Relaxed point defects in Sn4Ca3Se7 (R3)

Each is one defect in a periodic cell, named by the atoms that it adds and removes. Nearby atoms may have rearranged, and its site needn't be the most stable one. Unless it was free, the lattice is the bulk crystal's, which may come from another functional.

One Se vacancy (Ca12Se27Sn16, charge +2), relaxed in r2SCAN+rVV10:
55
Lattice="-5.5961 9.6927 0 5.5961 9.6927 0 0 6.4618 -13.8007" pbc="T T T"
Sn 0.816 10.61 -13.794
Sn -2.358 13.468 -13.78
Sn 1.669 14.761 -13.759
Ca -1.61 17.566 -13.78
Ca 2.408 18.878 -13.762
Ca -0.77 21.694 -13.779
Se 3.997 14.266 -12.08
Se 0.811 17.087 -12.058
Se -2.406 19.883 -12.117
Se -0.672 8.803 -11.956
Se 0.014 12.899 -12.036
Se -3.112 15.74 -12.042
Se 1.476 21.021 -11.924
Sn 1.582 8.395 -10.377
Ca -0.687 15.179 -10.426
Ca -1.63 11.138 -10.307
Ca 2.42 12.438 -10.347
Sn -4.821 13.913 -10.262
Sn 3.173 16.622 -10.271
Sn 0.014 19.377 -10.295
Se 0.774 10.663 -8.623
Se -2.342 13.542 -8.632
Se 1.61 14.745 -8.646
Se 2.466 18.979 -8.621
Se -0.819 21.784 -8.597
Se 0.021 6.467 -8.542
Ca -0.767 8.8 -6.898
Sn 3.234 10.191 -6.938
Sn -0.031 12.964 -6.933
Ca 3.937 14.33 -6.884
Sn -3.981 11.501 -6.835
Ca -3.293 15.6 -6.771
Sn 0.76 17.113 -6.832
Se -2.58 6.995 -5.326
Se 2.505 12.266 -5.276
Se 1.59 8.277 -5.174
Se -1.603 11.025 -5.157
Se -0.843 15.317 -5.179
Se 0.741 4.141 -5.126
Se 0.036 19.415 -5.109
Ca -1.626 17.584 -3.458
Sn 0.057 6.432 -3.39
Ca -3.198 9.2 -3.44
Sn 0.789 10.573 -3.435
Ca 4.83 11.995 -3.398
Sn -2.379 13.369 -3.421
Sn 1.575 14.754 -3.337
Se 2.423 6.043 -1.765
Se 0.776 17.034 -1.756
Se -1.655 4.558 -1.708
Se -0.882 8.757 -1.652
Se 3.23 10.163 -1.698
Se -3.959 11.503 -1.732
Se 0.028 12.925 -1.666
Sn -5.567 9.667 -0.019

One Se vacancy (Ca12Se27Sn16, charge -2), relaxed in r2SCAN+rVV10:
55
Lattice="-5.5961 9.6927 0 5.5961 9.6927 0 0 6.4618 -13.8007" pbc="T T T"
Sn 0.825 10.625 -13.779
Sn 1.629 14.824 -13.763
Ca -1.616 17.558 -13.764
Ca -0.732 21.708 -13.779
Sn -2.425 13.371 -13.735
Se 0.876 17.004 -12.206
Se -2.51 19.888 -12.208
Se -0.917 8.931 -12.084
Se 4.009 14.24 -12.053
Se 1.663 21.311 -12.141
Se 0.039 12.945 -11.998
Se -3.093 15.673 -12.002
Ca 2.432 12.394 -10.37
Sn -4.779 13.805 -10.39
Ca -0.626 15.281 -10.426
Sn 3.265 16.78 -10.363
Sn 1.793 8.457 -10.282
Ca -1.648 11.16 -10.348
Sn -1.05 18.436 -9.112
Se -0.787 21.296 -8.783
Se -2.302 13.561 -8.667
Se 1.669 14.704 -8.673
Se -3.027 9.302 -8.579
Se 0.758 10.66 -8.641
Se 0.016 6.441 -8.545
Ca -0.722 8.758 -6.894
Sn 3.104 10.065 -6.88
Sn -3.902 11.462 -6.897
Sn 0.09 13.034 -6.927
Ca 3.985 14.313 -6.919
Ca -3.291 15.643 -6.851
Sn 0.732 17.314 -6.943
Se -0.904 15.367 -5.26
Se 0.751 4.154 -5.19
Se -1.586 10.962 -5.193
Se -2.254 6.919 -5.124
Se 1.598 8.196 -5.135
Se 2.44 12.693 -5.1
Se 0.059 19.43 -5.096
Sn -0.028 6.439 -3.475
Sn 1.677 14.78 -3.487
Ca -3.159 9.205 -3.436
Sn 0.731 10.636 -3.405
Ca 4.817 12.05 -3.443
Sn -2.332 13.501 -3.447
Ca -1.592 17.558 -3.43
Se -1.746 4.559 -1.784
Se 2.587 5.929 -1.754
Se -0.783 8.918 -1.752
Se 3.262 10.189 -1.748
Se -3.978 11.513 -1.74
Se -0.018 12.908 -1.652
Se 0.77 17.209 -1.644
Sn -5.57 9.732 -0.026
Ca 2.374 12.459 0

One Ca vacancy (Ca11Se28Sn16, charge -2), relaxed in r2SCAN+rVV10:
55
Lattice="-5.5961 9.6927 0 5.5961 9.6927 0 0 6.4618 -13.8007" pbc="T T T"
Sn 0.845 10.513 -13.766
Sn -2.381 13.439 -13.757
Ca 2.363 18.873 -13.791
Ca -0.784 21.657 -13.766
Sn 1.609 14.769 -13.739
Se -0.847 8.837 -12.066
Se 3.979 14.237 -12.087
Se 1.615 21.191 -12.1
Se -0.001 12.943 -11.993
Se -3.187 15.652 -12.019
Se 0.834 17.074 -12.026
Se -2.396 19.878 -12.042
Sn 1.685 8.29 -10.367
Ca -0.769 15.259 -10.355
Sn 3.132 16.693 -10.373
Sn -0.034 19.374 -10.423
Ca -1.631 11.105 -10.344
Ca 2.403 12.437 -10.335
Sn -4.784 13.952 -10.346
Se 0.775 10.647 -8.62
Se -2.37 13.403 -8.629
Se 1.599 14.744 -8.621
Se -1.621 17.466 -8.632
Se 2.486 18.934 -8.643
Se -0.882 21.72 -8.551
Se 0.06 6.454 -8.526
Ca -0.745 8.778 -6.898
Sn 3.198 10.232 -6.869
Sn -4.005 11.536 -6.871
Sn 0.003 12.933 -6.918
Ca 3.981 14.349 -6.884
Ca -3.191 15.653 -6.872
Sn 0.784 17.073 -6.823
Se 0.791 4.107 -5.208
Se -2.362 6.992 -5.213
Se 1.6 8.252 -5.155
Se -1.625 11.003 -5.17
Se 2.461 12.483 -5.18
Se -0.837 15.309 -5.154
Se -0.005 19.388 -5.088
Sn -0.049 6.557 -3.428
Ca -3.195 9.213 -3.413
Ca 4.823 12.021 -3.432
Sn -2.422 13.379 -3.361
Ca -1.638 17.559 -3.428
Sn 0.71 10.597 -3.339
Sn 1.578 14.668 -3.329
Se -4.017 11.525 -1.756
Se -1.647 4.534 -1.693
Se 2.47 6.005 -1.707
Se -0.826 8.757 -1.745
Se 3.209 10.164 -1.724
Se 0.03 12.954 -1.7
Se 0.767 17.085 -1.707
Sn -5.526 9.718 -0.038

One Sn vacancy (Ca12Se28Sn15, charge -2), relaxed in r2SCAN+rVV10:
55
Lattice="-5.5961 9.6927 0 5.5961 9.6927 0 0 6.4618 -13.8007" pbc="T T T"
Sn -2.436 13.498 -13.763
Sn 1.703 14.728 -13.763
Ca -1.667 17.55 -13.774
Ca 2.431 18.859 -13.779
Ca -0.754 21.748 -13.77
Sn 0.719 10.531 -13.734
Se 0.787 17.1 -12.059
Se -2.379 19.854 -12.073
Se 1.602 21.205 -12.076
Se -0.832 8.833 -12.038
Se 0.009 12.928 -12.01
Se 3.963 14.257 -12.044
Se -3.14 15.697 -12.044
Sn 1.61 8.242 -10.382
Ca -1.612 11.107 -10.352
Ca 2.388 12.436 -10.352
Sn -4.842 13.874 -10.362
Ca -0.765 15.229 -10.354
Sn 3.246 16.643 -10.394
Sn 0.018 19.384 -10.352
Se 0.771 10.633 -8.603
Se -2.363 13.409 -8.618
Se 1.61 14.724 -8.614
Se -1.606 17.437 -8.641
Se 2.491 18.981 -8.633
Se -0.877 21.76 -8.617
Se 0.004 6.467 -8.541
Ca -0.77 8.785 -6.872
Sn 3.218 10.231 -6.876
Sn -3.94 11.482 -6.875
Sn 0.011 12.923 -6.91
Ca 3.973 14.325 -6.873
Ca -3.193 15.667 -6.883
Sn 0.732 17.047 -6.854
Se 0.774 4.177 -5.15
Se -2.364 6.942 -5.163
Se 1.605 8.263 -5.166
Se -1.695 11.01 -5.196
Se 2.515 12.414 -5.199
Se -0.812 15.363 -5.201
Se 0.009 19.389 -5.091
Sn 0.013 6.46 -3.469
Ca -3.219 9.202 -3.408
Ca 4.839 11.988 -3.407
Sn -2.438 13.334 -3.356
Ca -1.609 17.576 -3.409
Sn 0.865 10.614 -3.337
Sn 1.578 14.817 -3.347
Se 3.152 10.176 -1.768
Se -3.938 11.581 -1.777
Se 0.816 17.019 -1.761
Se -1.631 4.533 -1.71
Se 2.488 6.02 -1.701
Se -0.853 8.845 -1.694
Se 0.009 12.927 -1.601

One interstitial Se atom (Ca12Se29Sn16, charge -2), loosely relaxed in r2SCAN+rVV10:
57
Lattice="-5.5961 9.6927 0 5.5961 9.6927 0 0 6.4618 -13.8007" pbc="T T T"
Sn 0.729 10.695 -13.772
Sn -2.283 13.438 -13.785
Sn 1.636 14.67 -13.764
Se -0.891 9.286 -12.212
Se 3.712 13.905 -12.202
Se -2.76 15.595 -12.237
Se 0.878 17.125 -12.087
Se -2.374 19.783 -12.098
Se 1.56 21.229 -12.107
Se 0.012 12.952 -11.984
Se -0.05 6.498 -11.243
Sn 0.028 19.379 -10.405
Ca -1.686 11.216 -10.321
Ca 2.334 12.317 -10.321
Sn -4.899 13.778 -10.266
Ca -0.663 15.254 -10.33
Sn 1.622 8.347 -10.241
Sn 3.153 16.628 -10.081
Se -2.337 13.472 -8.579
Se -1.546 17.417 -8.599
Se 2.472 19.065 -8.567
Se 0.682 10.68 -8.524
Se 1.58 14.618 -8.537
Se -0.949 21.706 -8.548
Se -0.055 6.482 -8.121
Sn -3.958 11.524 -6.852
Sn -0.031 12.915 -6.896
Ca -0.807 8.825 -6.775
Sn 3.196 10.212 -6.85
Ca 3.942 14.293 -6.786
Ca -3.189 15.685 -6.832
Sn 0.714 17.042 -6.826
Se 2.512 12.39 -5.153
Se 0.795 4.156 -5.124
Se -2.408 6.942 -5.11
Se 1.605 8.304 -5.129
Se -1.719 11.025 -5.122
Se -0.836 15.364 -5.147
Se 0.014 19.391 -5.118
Sn 0.014 6.467 -3.483
Ca -3.226 9.19 -3.422
Sn 0.798 10.585 -3.388
Ca 4.868 11.984 -3.434
Sn -2.425 13.43 -3.407
Sn 1.65 14.765 -3.418
Ca -1.607 17.609 -3.443
Se -1.601 4.514 -1.827
Se 2.51 6.076 -1.821
Se -0.861 8.817 -1.785
Se -3.923 11.56 -1.752
Se 0.808 16.995 -1.77
Se 3.185 10.195 -1.745
Se 0.025 12.911 -1.686
Sn -5.532 9.671 -0.12
Ca -0.785 15.166 -0.057
Ca -1.53 11.093 -0.032
Ca 2.403 12.482 -0.036

One interstitial Ca atom (Ca13Se28Sn16, charge +2), relaxed in r2SCAN+rVV10:
57
Lattice="-5.5961 9.6927 0 5.5961 9.6927 0 0 6.4618 -13.8007" pbc="T T T"
Sn 0.697 10.606 -13.714
Sn -2.355 13.484 -13.738
Sn 1.667 14.687 -13.74
Se -0.915 9 -12.119
Se 3.873 14.108 -12.129
Se -2.963 15.678 -12.128
Se 0.005 12.927 -12.013
Se 0.775 17.101 -12.028
Se -2.372 19.869 -12.032
Se 1.605 21.195 -12.03
Ca -0.011 6.479 -11.273
Sn 0.006 19.39 -10.357
Ca -1.598 11.093 -10.31
Ca 2.392 12.468 -10.317
Ca -0.794 15.222 -10.316
Sn 1.902 8.591 -10.154
Sn -4.712 13.449 -10.147
Sn 2.79 16.74 -10.136
Se 0.833 10.628 -8.599
Se -2.404 13.358 -8.602
Se 1.576 14.785 -8.609
Se -1.601 17.521 -8.577
Se 2.408 18.94 -8.562
Se -0.814 21.716 -8.564
Se 0.004 6.469 -8.429
Ca -0.753 8.761 -6.875
Ca 3.98 14.355 -6.887
Ca -3.224 15.668 -6.887
Sn 0 12.928 -6.795
Sn 3.195 10.138 -6.74
Sn -4.019 11.546 -6.748
Sn 0.809 17.093 -6.727
Se 0.794 4.157 -5.167
Se -2.396 6.931 -5.174
Se 1.617 8.304 -5.179
Se -1.575 11.04 -5.172
Se 2.435 12.509 -5.173
Se -0.855 15.236 -5.158
Se 0.008 19.385 -5.093
Ca -3.166 9.185 -3.478
Ca 4.832 12.038 -3.471
Ca -1.649 17.548 -3.472
Sn 0.004 6.459 -3.396
Sn 0.713 10.584 -3.388
Sn -2.391 13.491 -3.42
Sn 1.676 14.696 -3.419
Se -1.598 4.543 -1.752
Se 3.245 10.178 -1.798
Se -3.988 11.479 -1.805
Se 0.772 17.099 -1.793
Se 2.465 6.045 -1.742
Se -0.856 8.818 -1.73
Se 0.005 12.928 -1.656
Sn 0.023 19.378 -0.516
Ca -1.63 11.109 -0.009
Ca 2.393 12.424 -0.019
Ca -0.752 15.243 -0.013

One interstitial Sn atom (Ca12Se28Sn17, charge +4), relaxed in r2SCAN+rVV10:
57
Lattice="-5.5961 9.6927 0 5.5961 9.6927 0 0 6.4618 -13.8007" pbc="T T T"
Sn 0.755 10.697 -13.747
Sn -2.372 13.43 -13.747
Sn 1.609 14.705 -13.731
Se -0.781 9.048 -12.154
Se 3.82 14.089 -12.124
Se -3.025 15.641 -12.13
Se -2.384 19.852 -12.059
Se 1.61 21.216 -12.052
Se -0.009 12.942 -12.016
Se 0.785 17.059 -12.016
Sn -0.082 6.456 -11.33
Ca -1.59 11.1 -10.31
Ca 2.373 12.435 -10.302
Ca -0.818 15.214 -10.291
Sn -0.001 19.372 -10.346
Sn 1.846 8.592 -10.161
Sn -4.695 13.465 -10.138
Sn 2.802 16.699 -10.145
Se 0.82 10.634 -8.575
Se -2.414 13.341 -8.59
Se 1.592 14.787 -8.617
Se -1.596 17.548 -8.601
Se 2.416 18.946 -8.605
Se -0.805 21.69 -8.575
Se 0.035 6.474 -8.454
Ca -0.764 8.77 -6.875
Ca 3.986 14.343 -6.896
Ca -3.19 15.658 -6.885
Sn 3.198 10.138 -6.761
Sn 0.01 12.926 -6.794
Sn -4.013 11.524 -6.731
Sn 0.804 17.075 -6.736
Se 0.805 4.132 -5.179
Se -2.399 6.923 -5.185
Se 1.613 8.302 -5.182
Se -1.574 11.064 -5.167
Se 2.426 12.51 -5.176
Se -0.835 15.225 -5.132
Se 0.008 19.418 -5.083
Ca -3.155 9.189 -3.467
Ca 4.81 12.055 -3.45
Ca -1.632 17.557 -3.48
Sn 0.022 6.476 -3.419
Sn 0.721 10.603 -3.405
Sn -2.377 13.504 -3.399
Sn 1.682 14.711 -3.424
Se 2.465 6.056 -1.758
Se 3.231 10.154 -1.761
Se -4.021 11.487 -1.752
Se -1.6 4.604 -1.73
Se -0.818 8.784 -1.71
Se 0.019 12.909 -1.659
Se 0.779 17.126 -1.746
Sn -0.003 19.391 -0.483
Ca -1.644 11.107 -0.017
Ca 2.41 12.423 -0.001
Ca -0.749 15.225 -0.016

One interstitial Sn atom (Ca12Se28Sn17, charge +2), relaxed in r2SCAN+rVV10:
57
Lattice="-5.5961 9.6927 0 5.5961 9.6927 0 0 6.4618 -13.8007" pbc="T T T"
Sn 1.624 14.687 -13.753
Sn 0.713 10.642 -13.734
Sn -2.34 13.474 -13.736
Se 3.76 14.047 -12.156
Se -0.889 9.101 -12.149
Se -2.85 15.668 -12.148
Se -0.01 12.918 -12.008
Se 0.821 17.088 -12.016
Se -2.381 19.812 -12.028
Se 1.559 21.233 -12.026
Sn -0.013 6.439 -11.36
Sn -0.002 19.377 -10.368
Ca -1.63 11.118 -10.301
Ca 2.367 12.416 -10.31
Ca -0.75 15.223 -10.297
Sn 2.881 16.717 -10.167
Sn 1.827 8.516 -10.147
Sn -4.722 13.528 -10.114
Se 0.802 10.609 -8.593
Se -2.401 13.378 -8.587
Se 1.629 14.781 -8.627
Se -1.619 17.509 -8.576
Se 2.438 18.912 -8.571
Se -0.817 21.723 -8.574
Se 0.012 6.47 -8.337
Ca 3.985 14.344 -6.868
Ca -3.212 15.669 -6.854
Ca -0.756 8.765 -6.849
Sn 3.186 10.136 -6.759
Sn -4.02 11.544 -6.762
Sn 0.007 12.934 -6.796
Sn 0.818 17.1 -6.751
Se 0.804 4.134 -5.163
Se -2.413 6.924 -5.166
Se 1.632 8.321 -5.168
Se -1.564 11.048 -5.173
Se 2.422 12.509 -5.164
Se -0.843 15.236 -5.14
Se 0.004 19.387 -5.108
Ca -3.188 9.189 -3.483
Ca 4.83 12.03 -3.468
Ca -1.637 17.564 -3.467
Sn -0.005 6.465 -3.402
Sn 0.709 10.59 -3.394
Sn -2.387 13.507 -3.416
Sn 1.675 14.713 -3.413
Se -1.592 4.542 -1.774
Se 2.463 6.063 -1.774
Se -0.876 8.823 -1.781
Se 3.263 10.179 -1.758
Se -4.004 11.468 -1.781
Se 0.758 17.109 -1.758
Se 0.014 12.937 -1.657
Sn 0.019 19.384 -0.485
Ca -1.602 11.109 -0.039
Ca 2.394 12.465 -0.008
Ca -0.787 15.222 -0.013

Se in place of one Sn atom (Ca12Se29Sn15, charge +2), loosely relaxed in r2SCAN+rVV10:
56
Lattice="-5.5961 9.6927 0 5.5961 9.6927 0 0 6.4618 -13.8007" pbc="T T T"
Ca 2.415 18.895 -13.777
Ca -0.781 21.7 -13.753
Sn 0.713 10.588 -13.67
Sn 1.669 14.737 -13.72
Ca -1.637 17.539 -13.732
Sn -2.351 13.456 -13.626
Se -0.822 8.822 -12.071
Se 3.98 14.281 -12.096
Se 0.786 17.093 -12.051
Se -2.372 19.866 -12.071
Se 1.666 21.263 -12.128
Se 0.013 12.902 -12.008
Se -3.042 15.655 -11.982
Sn 1.554 8.263 -10.361
Sn -4.781 13.91 -10.352
Sn 3.237 16.598 -10.377
Sn -0.006 19.37 -10.365
Ca -1.636 11.067 -10.316
Ca 2.443 12.435 -10.319
Ca -0.733 15.252 -10.28
Se 0.026 6.466 -8.562
Se 0.79 10.622 -8.632
Se -2.4 13.396 -8.617
Se 1.646 14.747 -8.636
Se -1.623 17.576 -8.57
Se 2.4 18.902 -8.546
Se -0.764 21.729 -8.542
Ca -0.752 8.774 -6.898
Sn 3.186 10.137 -6.9
Sn -4 11.545 -6.903
Sn 0.012 12.938 -6.946
Ca 3.978 14.346 -6.875
Ca -3.209 15.668 -6.866
Sn 0.841 17.107 -6.875
Se 0.785 4.17 -5.156
Se -2.37 6.925 -5.172
Se 1.57 8.332 -5.152
Se -1.466 11.035 -5.099
Se 0.012 19.379 -5.133
Se 2.359 12.632 -5.042
Se -0.952 15.155 -5.023
Ca -3.167 9.2 -3.511
Ca 4.795 12.017 -3.464
Ca -1.656 17.589 -3.461
Sn 0.009 6.457 -3.447
Sn -2.423 13.524 -3.375
Sn 1.687 14.707 -3.372
Sn 0.66 10.599 -3.327
Se 2.954 10.233 -1.945
Se -0.811 8.89 -1.753
Se -1.612 4.535 -1.716
Se 2.488 6.064 -1.711
Se 0.009 12.892 -1.697
Se 0.748 17.222 -1.66
Se -4.175 11.268 -1.62
Se 0.029 19.27 -0.503

Sn in place of one Se atom (Ca12Se27Sn17, charge -2), relaxed in r2SCAN+rVV10:
56
Lattice="-5.5961 9.6927 0 5.5961 9.6927 0 0 6.4618 -13.8007" pbc="T T T"
Sn -2.419 13.399 -13.782
Sn 1.625 14.734 -13.769
Ca -1.622 17.582 -13.796
Ca 2.363 18.911 -13.795
Ca -0.738 21.715 -13.768
Sn 0.748 10.566 -13.72
Se 1.718 21.359 -12.191
Se -0.936 8.878 -12.085
Se 3.957 14.236 -12.063
Se -3.103 15.72 -12.102
Se 0.786 17.052 -12.104
Se -2.395 19.875 -12.111
Se 0.027 12.885 -12.008
Ca -0.742 15.171 -10.391
Sn 1.677 8.22 -10.281
Ca -1.646 11.097 -10.339
Ca 2.408 12.408 -10.332
Sn -4.831 13.781 -10.302
Sn 3.222 16.684 -10.323
Sn -0.075 19.26 -10.316
Se 1.624 14.725 -8.661
Se 0.748 10.659 -8.609
Se -2.398 13.371 -8.632
Sn -1.589 17.54 -8.597
Se 2.502 18.924 -8.596
Se -0.824 21.804 -8.608
Se -0.008 6.47 -8.546
Ca -0.742 8.784 -6.873
Sn 3.222 10.062 -6.935
Sn -3.978 11.473 -6.878
Sn 0.066 12.905 -6.92
Ca 3.966 14.363 -6.885
Sn 0.683 17.043 -6.862
Ca -3.248 15.589 -6.84
Se 1.609 8.253 -5.158
Se -1.629 11.016 -5.186
Se 0.751 4.14 -5.146
Se -2.254 6.948 -5.1
Se 2.438 12.662 -5.109
Se -0.893 15.291 -5.108
Se 0.016 19.384 -5.058
Sn -0.002 6.478 -3.47
Sn 1.675 14.745 -3.461
Ca -3.186 9.207 -3.437
Sn 0.763 10.619 -3.412
Ca 4.802 12.003 -3.44
Sn -2.389 13.463 -3.395
Ca -1.626 17.568 -3.409
Se -0.779 8.937 -1.773
Se -1.647 4.528 -1.725
Se 2.529 5.991 -1.671
Se 3.203 10.177 -1.724
Se -4 11.495 -1.73
Se 0.768 17.176 -1.658
Se -0.006 12.941 -1.649
Sn -5.569 9.692 -0.006
